Relaxed structures from a DFT study of interstitial H in amorphous Ga-Zn oxide (Ga:Zn = 1:1)

They can include metastable forms and reference structures, such as a clean host or a free molecule. Learned potentials proposed many of the starting structures, and made any amorphous part.

A periodic cell (Ga36HO90Zn36, charge +1), relaxed in r2SCAN:
163
Lattice="12.6973 0 0 0 12.6973 0 0 0 12.6973" pbc="T T T"
O 8.053 0.981 0.058
Zn 7.082 7.273 0.105
O 5.481 0.983 0.24
O 0.469 7.238 0.235
Zn 6.732 2.487 0.441
Zn 3.737 1.264 0.787
Ga 0.585 5.505 0.959
O 7.277 11.274 0.969
O 3.11 11.832 1.065
Zn 12.041 8.776 1.21
O 7.93 8.477 1.402
O 10.337 12.413 1.378
O 5.868 6.233 1.502
Ga 8.475 12.634 1.53
Ga 11.294 1.414 1.63
Zn 10.072 4.603 1.561
O 3.129 8.184 1.776
H 3.761 11.62 1.783
Zn 1.18 11.782 1.758
O 0.438 1.436 1.977
O 7.063 3.36 2.133
O 1.875 4.736 2.106
O 11.826 5.356 2.098
Ga 6.928 9.819 2.136
O 0.608 9.946 2.095
Zn 1.746 2.844 2.245
O 8.688 5.777 2.301
O 10.33 2.831 2.367
O 10.778 7.991 2.508
O 3.305 1.783 2.577
Ga 6.939 5.142 2.551
Zn 4.697 7.393 2.625
Ga 8.997 7.577 2.603
Ga 1.83 8.827 2.863
O 7.827 0.681 3.053
O 5.557 9.082 3.114
Ga 11.79 6.694 3.343
O 0.893 7.258 3.333
O 4.731 11.864 3.359
O 7.896 10.612 3.491
Ga 7.343 2.358 3.64
Ga 2.033 5.778 3.615
O 1.798 12.292 3.735
O 11.205 0.809 3.818
Ga 3.542 0.506 3.88
Zn 0.419 1.002 3.949
Zn 6.6 12.105 3.862
O 3.694 6.36 4.065
Ga 10.348 2.457 4.175
O 6.409 5.208 4.295
Zn 4.427 10.127 4.311
O 8.454 7.886 4.4
O 2.496 9.642 4.393
O 5.96 2.199 4.834
O 8.692 2.921 4.783
Zn 10.662 11.946 4.86
Ga 8.236 9.691 5.009
Ga 1.431 10.982 5.017
O 1.469 2.065 5.137
O 1.125 5.125 5.052
O 11.284 6.462 5.055
O 12.361 10.945 5.296
Zn 7.229 6.514 5.404
O 11.474 3.266 5.463
Zn 5.6 3.945 5.543
O 9.931 10.207 5.469
O 3.854 0.533 5.696
O 6.899 11.853 5.744
Ga 0.621 3.546 5.776
Ga 3.891 6.44 5.9
Zn 9.844 7.444 5.862
O 9.742 0.46 6.106
Zn 0.387 6.683 6.144
Zn 5.682 0.723 6.179
O 5.531 7.261 6.238
O 4.521 10.003 6.339
Zn 10.548 4.855 6.437
O 8.814 5.903 6.448
Ga 11.464 9.76 6.499
Zn 2.294 1.116 6.644
Zn 8.02 2.813 6.647
O 2.356 7.116 6.616
O 7.574 9.12 6.69
O 4.157 4.751 6.753
O 1.825 11.648 6.832
Ga 8.227 12.477 6.841
Zn 10.931 1.717 6.897
O 12.624 8.424 7.019
Ga 5.777 8.881 7.08
O 6.727 4.123 7.287
O 7.15 1.208 7.481
O 9.791 3.202 7.492
Ga 3.365 10.763 7.546
O 12.57 1.021 7.582
O 0.968 3.675 7.576
O 11.806 5.907 7.616
O 10.112 8.403 7.59
O 11.419 10.976 7.898
Ga 0.236 11.966 7.911
Zn 8.069 5.537 8.139
Ga 5.361 4.989 8.227
Ga 8.734 9.505 8.156
O 8.497 11.325 8.214
Zn 2.808 3.641 8.307
Ga 2.38 7.718 8.321
O 2.623 1.602 8.506
Ga 11.655 7.622 8.531
O 2.53 9.516 8.601
O 4.366 11.809 8.685
Zn 0.459 2.258 8.947
O 6.466 6.301 8.877
O 5.904 9.114 8.943
Zn 0.078 5.024 9.023
O 3.887 6.932 9.122
Ga 9.714 3.26 9.315
Zn 7.015 1.199 9.438
O 4.313 4.17 9.515
O 1.161 6.889 9.471
Ga 3.704 0.569 9.593
O 8.872 4.826 9.717
O 0.559 11.66 9.733
Zn 11.172 10.559 9.791
Zn 5.648 10.812 9.841
O 8.816 1.8 9.926
O 11.503 3.428 9.875
Ga 5.505 7.518 9.859
O 12.243 8.959 9.901
O 5.192 1.561 10.037
O 1.671 4.261 9.978
O 9.197 9.585 9.981
Zn 1.312 9.822 10.086
O 11.182 6.579 10.184
Zn 8.714 11.519 10.155
Zn 2.801 5.845 10.353
O 6.985 12.158 10.511
O 0.722 1.795 10.836
Ga 4.789 3.081 10.979
Ga 9.712 5.803 11.017
O 10.402 11.993 11.016
Zn 12.688 7.421 11.09
O 2.829 12.504 11.113
Ga 0.96 0.037 11.184
Ga 1.722 3.234 11.477
Zn 9.548 1.142 11.553
O 5.572 7.321 11.64
Zn 9.6 8.729 11.665
O 2.344 9.525 11.705
Ga 11.549 3.382 11.75
O 8.743 7.088 11.832
O 5.156 10.837 11.77
O 3.303 2.658 12.089
O 5.897 3.953 12.099
Ga 3.391 10.958 12.086
O 3.01 5.981 12.234
O 10.263 4.583 12.297
Ga 6.364 12.236 12.298
O 11.082 1.802 12.5
O 0.424 4.032 12.524
Zn 4.883 5.605 12.555
O 10.905 9.673 12.641
Zn 2.581 7.823 12.675
Ga 11.133 11.48 12.653
O 0.227 11.982 12.689

A periodic cell (Ga36HO90Zn36, charge +1), relaxed in HSE06:
163
Lattice="12.6973 0 0 0 12.6973 0 0 0 12.6973" pbc="T T T"
O 0.223 11.992 -0.001
O 8.052 0.974 0.058
Zn 7.095 7.283 0.101
O 5.487 0.974 0.243
O 0.468 7.229 0.23
Zn 6.729 2.486 0.441
Zn 3.75 1.273 0.787
Ga 0.581 5.505 0.962
O 7.275 11.274 0.984
O 3.118 11.825 1.064
Zn 12.028 8.771 1.211
O 7.926 8.478 1.419
O 10.332 12.431 1.37
O 5.872 6.233 1.498
Ga 8.472 12.639 1.529
Ga 11.292 1.431 1.627
Zn 10.075 4.605 1.561
O 3.116 8.175 1.792
H 3.77 11.625 1.778
Zn 1.195 11.741 1.751
O 0.421 1.479 1.988
O 7.059 3.36 2.136
O 1.869 4.748 2.112
O 11.828 5.36 2.098
Ga 6.928 9.818 2.146
O 0.606 9.924 2.101
Zn 1.754 2.856 2.259
O 8.683 5.777 2.292
O 10.327 2.835 2.374
Ga 6.939 5.142 2.542
O 10.775 7.977 2.511
O 3.303 1.78 2.576
Zn 4.696 7.389 2.625
Ga 8.997 7.568 2.6
Ga 1.823 8.814 2.88
O 7.814 0.682 3.042
O 5.548 9.087 3.103
Ga 11.791 6.689 3.347
O 0.889 7.253 3.355
O 4.723 11.865 3.357
O 7.881 10.602 3.514
Ga 7.344 2.357 3.638
Ga 2.031 5.777 3.626
O 1.791 12.289 3.728
O 11.196 0.809 3.825
Ga 3.535 0.501 3.872
Zn 0.412 1 3.936
Zn 6.599 12.106 3.866
O 3.688 6.355 4.073
Ga 10.349 2.453 4.176
O 6.415 5.22 4.282
Zn 4.421 10.128 4.307
O 8.465 7.871 4.398
O 2.487 9.65 4.394
O 5.962 2.216 4.828
O 8.693 2.904 4.782
Zn 10.661 11.943 4.872
Ga 8.264 9.662 5.001
Ga 1.431 10.989 5.018
O 1.444 2.061 5.142
O 1.123 5.112 5.053
O 11.287 6.453 5.053
O 12.367 10.948 5.301
Zn 7.234 6.508 5.407
O 11.466 3.26 5.47
Zn 5.597 3.962 5.524
O 9.951 10.182 5.462
O 3.846 0.555 5.679
O 6.87 11.896 5.749
Ga 0.611 3.541 5.78
Ga 3.897 6.451 5.902
Zn 9.854 7.427 5.87
O 9.73 0.448 6.111
Zn 0.386 6.678 6.144
Zn 5.674 0.754 6.174
O 5.533 7.275 6.232
O 4.519 10.002 6.344
Zn 10.546 4.848 6.448
O 8.814 5.901 6.46
Ga 11.481 9.759 6.498
Zn 2.29 1.113 6.636
Zn 8.022 2.816 6.649
O 2.361 7.112 6.619
O 4.165 4.764 6.742
O 7.58 9.142 6.684
O 1.826 11.645 6.835
Ga 8.205 12.49 6.84
Zn 10.918 1.706 6.898
O 12.62 8.417 7.019
Ga 5.785 8.889 7.075
O 6.726 4.127 7.276
O 7.149 1.221 7.494
O 9.791 3.196 7.506
O 12.554 1.013 7.601
O 0.967 3.666 7.577
O 11.804 5.91 7.62
O 10.118 8.403 7.587
Ga 3.362 10.752 7.55
O 11.434 10.968 7.896
Ga 0.241 11.966 7.916
Zn 8.06 5.528 8.149
Ga 8.758 9.524 8.134
Ga 5.361 4.978 8.214
O 8.502 11.334 8.2
Zn 2.807 3.623 8.318
Ga 2.377 7.711 8.32
O 2.626 1.591 8.502
Ga 11.654 7.624 8.532
O 2.516 9.507 8.588
O 4.35 11.794 8.697
O 6.451 6.295 8.864
O 5.895 9.11 8.936
Zn 0.453 2.253 8.951
Zn 0.094 5.019 9.007
O 3.879 6.939 9.129
Ga 9.716 3.263 9.325
Zn 7.017 1.202 9.45
O 4.322 4.158 9.501
O 1.159 6.877 9.467
Ga 3.701 0.561 9.594
O 8.88 4.829 9.723
O 0.556 11.66 9.739
Ga 5.502 7.514 9.847
Zn 11.186 10.56 9.79
Zn 5.649 10.808 9.844
O 8.816 1.814 9.945
O 11.503 3.431 9.882
O 12.253 8.956 9.901
O 5.183 1.555 10.04
O 1.682 4.25 9.976
O 9.209 9.598 9.958
Zn 1.321 9.822 10.086
Zn 8.72 11.524 10.138
O 11.163 6.603 10.183
Zn 2.796 5.846 10.353
O 6.991 12.152 10.518
O 0.727 1.787 10.838
Ga 4.781 3.077 10.971
Ga 9.712 5.809 11.019
O 10.4 11.991 11.023
Zn 12.687 7.408 11.082
O 2.824 12.497 11.109
Ga 0.959 0.033 11.188
Ga 1.718 3.228 11.474
Zn 9.553 1.141 11.563
O 5.598 7.321 11.623
Zn 9.615 8.738 11.633
O 2.353 9.531 11.707
Ga 11.552 3.395 11.751
O 8.762 7.099 11.841
O 5.159 10.843 11.771
O 3.298 2.657 12.081
O 5.891 3.942 12.087
Ga 3.399 10.961 12.085
O 3.028 5.995 12.225
O 10.271 4.595 12.295
Ga 6.371 12.231 12.302
O 11.082 1.821 12.503
O 0.429 4.045 12.511
Zn 4.9 5.614 12.544
O 10.905 9.682 12.642
Zn 2.58 7.826 12.689
Ga 11.131 11.486 12.658

A periodic cell (Ga36HO90Zn36, charge +1), relaxed in r2SCAN:
163
Lattice="12.6973 0 0 0 12.6973 0 0 0 12.6973" pbc="T T T"
O 0.309 3.786 0.015
Zn 2.474 7.937 0
O 7.97 0.936 0.139
O 0.802 6.81 0.139
O 10.785 9.814 0.07
H 3.147 5.539 0.265
Zn 6.806 2.519 0.491
Zn 3.679 1.09 0.793
O 2.905 12.021 0.847
O 7.115 11.303 0.96
Ga 0.428 5.31 1.107
O 7.813 8.474 1.356
O 10.307 12.373 1.415
Ga 11.287 1.351 1.635
Zn 9.955 4.607 1.6
Ga 8.435 12.53 1.573
O 5.684 6.041 1.699
Zn 11.62 9.319 1.66
Zn 1.176 11.902 1.651
O 3.047 8.137 1.794
O 0.449 1.335 1.98
Ga 6.819 9.812 2.116
O 7.089 3.321 2.216
O 1.818 4.658 2.196
O 11.678 5.39 2.193
O 0.57 10.076 2.171
Zn 1.833 2.735 2.305
O 10.398 2.824 2.353
O 8.621 5.776 2.408
O 3.442 1.768 2.598
Zn 4.636 7.348 2.631
Ga 8.832 7.607 2.615
Ga 6.883 5.105 2.671
O 10.624 8.065 2.658
Ga 1.753 8.838 2.84
O 7.917 0.643 3.12
O 5.511 9.017 3.117
O 0.813 7.268 3.331
Ga 11.694 6.764 3.399
O 7.921 10.563 3.391
O 4.925 11.834 3.495
Ga 7.464 2.32 3.698
Ga 1.974 5.801 3.651
Ga 3.66 0.415 3.824
O 1.885 12.337 3.776
O 11.25 0.835 3.897
Zn 0.466 0.99 3.976
Zn 6.747 12.07 3.992
O 3.629 6.349 4.141
Ga 10.451 2.513 4.17
Zn 4.4 10.093 4.256
O 6.415 5.136 4.438
O 8.327 7.949 4.432
O 2.484 9.598 4.368
O 8.807 2.942 4.805
Ga 1.426 10.964 4.925
Zn 10.674 11.966 4.917
O 6.235 2.111 5.055
O 1.489 2.189 5.093
O 1.118 5.193 5.144
O 11.213 6.511 5.111
Ga 8.151 9.805 5.078
O 12.353 10.857 5.11
Zn 7.182 6.583 5.412
O 11.491 3.323 5.527
O 9.909 10.193 5.456
O 3.969 0.569 5.658
Zn 5.716 3.858 5.668
Ga 0.615 3.603 5.84
O 7.223 11.467 5.808
Zn 9.748 7.507 5.897
Ga 3.882 6.389 5.963
O 9.746 0.436 6.211
Zn 0.387 6.72 6.213
Zn 5.733 0.585 6.293
O 5.485 7.249 6.27
O 4.527 10.013 6.289
Zn 10.498 4.922 6.429
Ga 11.463 9.745 6.404
Zn 2.352 1.123 6.475
O 8.753 5.917 6.475
Zn 8.054 2.594 6.64
O 1.871 11.7 6.715
O 4.211 4.663 6.838
O 2.408 7.028 6.819
O 7.591 8.972 6.8
Zn 10.926 1.751 6.926
O 12.641 8.481 6.985
Ga 8.4 12.227 7.027
Ga 5.762 8.891 7.05
O 7.212 0.929 7.511
O 12.633 1.054 7.452
O 9.76 3.207 7.533
O 6.791 3.906 7.482
Ga 3.381 10.797 7.486
O 11.826 5.932 7.62
O 11.48 11.115 7.634
O 0.996 3.744 7.677
O 10.134 8.352 7.669
Ga 0.338 11.993 7.793
Zn 2.906 3.667 8.076
Zn 8.043 5.552 8.164
O 2.653 1.667 8.342
Ga 8.665 9.247 8.33
Ga 5.426 4.754 8.363
Ga 2.446 7.881 8.412
O 8.813 11.112 8.423
O 4.469 11.906 8.491
Ga 11.774 7.692 8.587
O 2.468 9.696 8.607
Zn 0.615 2.166 8.836
O 6.356 6.234 8.867
O 5.759 9.159 8.907
Zn 12.473 4.834 9.027
Ga 9.601 3.313 9.35
Ga 3.715 0.604 9.427
Zn 6.994 1.147 9.447
O 0.941 7.56 9.433
O 3.778 7.132 9.473
Zn 11.042 11.019 9.486
O 4.181 4.131 9.611
O 0.397 11.692 9.648
O 8.904 4.961 9.766
Ga 5.542 7.57 9.836
Zn 5.506 10.844 9.839
O 5.158 1.639 9.878
O 11.396 3.356 9.928
O 11.673 9.201 9.908
O 8.667 1.919 10.005
Zn 0.993 9.644 10.104
O 11.405 6.383 10.195
O 8.557 9.117 10.209
O 1.4 4.742 10.337
Zn 3.128 5.627 10.416
Zn 8.463 11.046 10.427
O 6.933 12.142 10.523
O 0.766 1.845 10.714
O 2.783 12.492 10.828
Zn 0.426 6.596 11.03
O 10.138 11.947 10.978
Ga 0.956 0.05 11.073
Ga 9.889 5.768 11.09
Ga 4.797 2.868 11.195
Zn 10.368 8.674 11.256
Zn 9.383 1.079 11.534
Ga 1.62 3.295 11.49
O 6.024 7.398 11.565
O 2.217 9.547 11.65
O 5.019 10.914 11.734
Ga 11.465 3.227 11.796
O 6.036 3.912 12.01
Ga 3.231 11.031 12.048
O 9.435 7.199 12.068
O 3.199 2.771 12.164
Zn 7.71 7.935 12.179
O 10.203 4.444 12.348
O 3.53 6.11 12.28
Ga 6.244 12.297 12.289
O 11.01 1.621 12.473
Zn 5.568 5.737 12.516
O 0.15 12.042 12.546
O 5.368 1.201 12.623
Ga 11.069 11.58 12.556

A periodic cell (Ga36HO90Zn36, charge +1), relaxed in HSE06:
163
Lattice="12.6973 0 0 0 12.6973 0 0 0 12.6973" pbc="T T T"
O 0.311 3.796 0.006
Zn 2.467 7.938 0.013
O 7.966 0.934 0.129
O 0.806 6.799 0.132
O 10.794 9.825 0.064
H 3.136 5.529 0.261
Zn 6.793 2.513 0.494
Zn 3.687 1.079 0.803
O 2.9 12.016 0.841
O 7.116 11.304 0.966
Ga 0.435 5.309 1.107
O 7.821 8.474 1.379
O 10.301 12.39 1.405
Ga 11.288 1.363 1.638
Zn 9.963 4.614 1.608
Zn 1.176 11.884 1.643
Ga 8.432 12.54 1.559
O 5.693 6.045 1.699
Zn 11.607 9.314 1.658
O 3.034 8.139 1.805
O 0.442 1.346 1.989
Ga 6.822 9.812 2.12
O 7.087 3.324 2.216
O 1.814 4.661 2.204
O 11.688 5.401 2.191
O 0.56 10.068 2.182
Zn 1.838 2.736 2.32
O 10.405 2.831 2.365
O 8.618 5.781 2.408
O 3.44 1.761 2.602
Zn 4.63 7.349 2.627
Ga 8.835 7.605 2.637
Ga 6.885 5.106 2.669
O 10.627 8.055 2.662
Ga 1.745 8.837 2.853
O 7.903 0.648 3.099
O 5.498 9.027 3.097
O 0.815 7.266 3.344
Ga 11.701 6.762 3.403
O 7.916 10.555 3.397
O 4.916 11.84 3.509
Ga 7.458 2.318 3.692
Ga 1.972 5.799 3.659
Ga 3.653 0.416 3.832
O 1.882 12.336 3.789
O 11.242 0.834 3.896
Zn 0.459 0.983 3.974
Zn 6.749 12.067 3.972
O 3.626 6.342 4.145
Ga 10.446 2.504 4.175
Zn 4.397 10.095 4.255
O 6.422 5.144 4.432
O 8.327 7.953 4.441
O 2.477 9.605 4.371
O 8.8 2.922 4.803
Ga 1.426 10.965 4.936
Zn 10.681 11.963 4.928
O 6.216 2.116 5.03
O 1.473 2.188 5.094
O 1.112 5.187 5.142
O 11.213 6.511 5.109
Ga 8.158 9.817 5.084
O 12.36 10.869 5.147
Zn 7.187 6.581 5.419
O 9.922 10.18 5.445
O 11.485 3.319 5.528
Zn 5.71 3.863 5.649
O 3.964 0.582 5.657
Ga 0.606 3.601 5.838
O 7.228 11.489 5.792
Zn 9.749 7.508 5.894
Ga 3.888 6.394 5.961
O 9.753 0.44 6.21
Zn 0.388 6.721 6.216
Zn 5.734 0.607 6.277
O 5.486 7.253 6.274
O 4.531 10.008 6.298
Zn 10.502 4.93 6.431
Ga 11.459 9.746 6.429
Zn 2.344 1.117 6.471
O 8.756 5.926 6.49
Zn 8.061 2.611 6.646
O 1.875 11.69 6.725
O 4.21 4.667 6.828
O 2.418 7.026 6.818
O 7.591 8.994 6.799
Zn 10.93 1.751 6.928
O 12.646 8.483 6.988
Ga 8.391 12.253 7.012
Ga 5.767 8.891 7.057
O 7.209 0.947 7.505
O 12.636 1.044 7.454
O 9.766 3.206 7.545
O 6.78 3.914 7.464
Ga 3.382 10.785 7.492
O 11.83 5.938 7.622
O 0.996 3.736 7.671
O 10.154 8.379 7.65
O 11.478 11.115 7.654
Ga 0.337 11.986 7.788
Zn 2.907 3.665 8.067
Zn 8.036 5.542 8.173
O 2.663 1.664 8.338
Ga 5.42 4.756 8.347
Ga 8.69 9.28 8.306
Ga 2.45 7.865 8.413
O 8.797 11.138 8.396
O 4.453 11.892 8.507
Ga 11.789 7.694 8.585
O 2.473 9.676 8.6
Zn 0.641 2.153 8.826
O 6.347 6.227 8.86
O 5.751 9.146 8.91
Zn 12.469 4.829 9.024
Ga 3.713 0.599 9.43
Zn 6.991 1.143 9.447
Ga 9.603 3.309 9.357
O 0.95 7.547 9.434
O 3.78 7.12 9.472
Zn 11.093 11.012 9.517
O 4.186 4.126 9.594
O 0.416 11.692 9.644
O 8.906 4.952 9.769
Ga 5.542 7.559 9.833
Zn 5.505 10.833 9.843
O 5.151 1.632 9.885
O 11.39 3.362 9.942
O 11.693 9.186 9.915
O 8.666 1.921 10.008
Zn 1.015 9.628 10.101
O 11.402 6.378 10.188
O 8.587 9.15 10.17
O 1.405 4.733 10.332
Zn 3.136 5.614 10.415
Zn 8.48 11.076 10.39
O 6.928 12.135 10.525
O 0.77 1.839 10.706
O 2.782 12.492 10.832
Zn 0.417 6.58 11.025
O 10.153 11.954 10.978
Ga 0.959 0.049 11.072
Ga 9.889 5.77 11.082
Ga 4.789 2.864 11.189
Zn 10.341 8.696 11.244
Zn 9.388 1.085 11.536
Ga 1.613 3.288 11.483
O 6.027 7.372 11.557
O 2.225 9.549 11.657
O 5.019 10.911 11.738
Ga 11.46 3.245 11.804
O 6.022 3.901 12.008
O 9.416 7.206 12.033
Ga 3.236 11.031 12.047
O 3.194 2.767 12.148
Zn 7.689 7.896 12.231
O 3.521 6.096 12.28
Ga 6.245 12.288 12.287
O 10.206 4.463 12.352
O 11.005 1.643 12.482
Zn 5.549 5.721 12.523
O 0.144 12.055 12.542
O 5.37 1.185 12.631
Ga 11.068 11.589 12.56

A periodic cell (Ga36HO90Zn36, charge -1), relaxed in r2SCAN:
163
Lattice="12.6973 0 0 0 12.6973 0 0 0 12.6973" pbc="T T T"
O 8.056 1.046 0.048
O 10.898 9.758 0.019
O 5.456 1.058 0.143
Zn 7.04 7.283 0.098
O 0.454 7.28 0.242
Zn 6.721 2.523 0.433
Zn 3.699 1.109 0.804
Ga 0.586 5.539 0.949
O 7.27 11.32 0.92
O 2.996 11.991 0.925
Zn 12.025 8.819 1.239
O 7.898 8.509 1.367
O 10.356 12.489 1.364
O 5.843 6.228 1.502
Ga 8.492 12.662 1.484
Ga 11.306 1.492 1.581
Zn 10.056 4.654 1.569
Zn 1.279 11.716 1.674
O 3.087 8.113 1.793
O 0.421 1.578 1.981
O 7.081 3.384 2.129
O 1.877 4.778 2.098
O 11.823 5.391 2.091
Ga 6.903 9.864 2.102
O 0.613 9.954 2.116
Zn 1.838 2.872 2.248
O 8.669 5.822 2.322
O 10.322 2.871 2.367
O 10.743 8.007 2.493
O 3.38 1.815 2.599
Ga 6.931 5.163 2.565
Zn 4.683 7.387 2.643
Ga 8.947 7.643 2.623
Ga 1.83 8.832 2.879
O 7.924 0.707 3.037
O 5.543 9.087 3.068
Ga 11.752 6.721 3.346
O 0.859 7.289 3.371
O 7.953 10.606 3.401
O 4.885 11.892 3.475
Ga 7.386 2.365 3.619
Ga 2.009 5.809 3.618
O 1.833 12.314 3.727
Ga 3.613 0.472 3.833
O 11.224 0.831 3.875
Zn 0.451 1.017 3.895
Zn 6.733 12.134 3.868
O 3.683 6.334 4.084
Ga 10.374 2.478 4.168
O 6.415 5.184 4.317
Zn 4.444 10.157 4.271
O 8.388 7.949 4.391
O 2.51 9.663 4.387
O 5.998 2.105 4.784
O 8.712 2.904 4.793
Zn 10.675 11.955 4.88
O 1.062 5.144 5.025
O 11.207 6.497 5.046
Ga 1.428 11.005 4.993
O 1.459 2.11 5.115
Ga 8.154 9.84 5.067
O 12.367 10.933 5.298
Zn 7.193 6.556 5.412
O 9.926 10.219 5.428
O 11.441 3.31 5.477
Zn 5.602 3.859 5.512
O 3.896 0.532 5.68
O 7.113 11.604 5.704
Ga 0.582 3.565 5.766
Zn 9.764 7.521 5.839
Ga 3.88 6.391 5.933
Zn 0.335 6.695 6.122
O 9.754 0.406 6.211
Zn 5.726 0.644 6.161
O 5.487 7.256 6.227
O 4.539 10.019 6.302
Zn 10.449 4.904 6.462
O 8.739 5.982 6.534
Ga 11.433 9.758 6.524
Zn 2.321 1.143 6.573
O 2.336 7.077 6.603
Zn 8.043 2.704 6.661
O 7.572 9.014 6.673
O 4.125 4.691 6.764
O 1.839 11.696 6.801
Zn 10.917 1.739 6.911
Ga 8.306 12.281 6.937
O 0.011 8.458 7.009
Ga 5.778 8.881 7.057
O 6.623 3.842 7.23
O 7.173 1.02 7.45
O 9.771 3.219 7.486
O 10.234 8.479 7.549
Ga 3.379 10.785 7.495
O 12.575 1.052 7.552
O 0.938 3.713 7.563
O 11.756 5.925 7.596
O 11.423 11.025 7.875
Ga 0.244 11.993 7.877
Ga 5.422 4.757 8.221
Zn 2.796 3.707 8.251
Zn 8.142 6.172 8.337
Ga 2.274 7.778 8.271
Ga 8.671 9.191 8.342
O 8.427 11.073 8.277
O 2.624 1.653 8.432
Ga 11.76 7.649 8.535
O 2.487 9.576 8.541
O 4.42 11.852 8.579
Zn 0.506 2.266 8.909
O 6.291 6.201 8.854
O 5.763 9.104 8.926
Zn 0.017 5.019 9.001
H 8.146 7.778 8.979
O 3.717 7.035 9.196
Ga 9.633 3.393 9.292
Zn 7.005 1.202 9.407
O 1.019 6.913 9.369
Ga 3.711 0.593 9.488
O 4.272 4.152 9.543
O 8.847 4.982 9.694
O 0.511 11.707 9.713
Ga 5.392 7.489 9.816
Zn 11.171 10.59 9.764
Zn 5.623 10.825 9.811
O 8.736 1.94 9.927
O 11.438 3.501 9.857
O 12.301 9.021 9.914
O 5.183 1.584 9.979
O 1.636 4.287 9.962
O 9.395 9.63 10.12
Zn 1.349 9.907 10.086
O 11.174 6.642 10.205
Zn 8.697 11.451 10.181
Zn 2.734 5.858 10.342
O 6.989 12.178 10.492
O 0.7 1.831 10.799
O 2.818 12.493 10.93
Ga 4.742 3.038 11.014
Ga 9.716 5.875 11.038
O 10.366 12.096 11.007
Zn 12.67 7.492 11.104
Ga 0.978 0.074 11.157
Zn 9.523 1.198 11.499
Ga 1.703 3.257 11.466
O 5.555 7.3 11.605
Ga 11.522 3.45 11.72
O 2.369 9.561 11.695
O 5.129 10.886 11.728
Zn 9.579 8.768 11.808
O 8.75 7.111 11.921
O 3.254 2.647 12.114
O 5.856 3.968 12.091
Ga 3.365 11.05 12.114
O 2.965 6.008 12.227
O 10.235 4.631 12.305
Ga 6.327 12.273 12.266
O 11.059 1.873 12.467
O 0.402 4.091 12.488
Zn 4.844 5.614 12.533
Ga 11.126 11.559 12.618
Zn 2.576 7.87 12.657
O 0.206 12.047 12.654
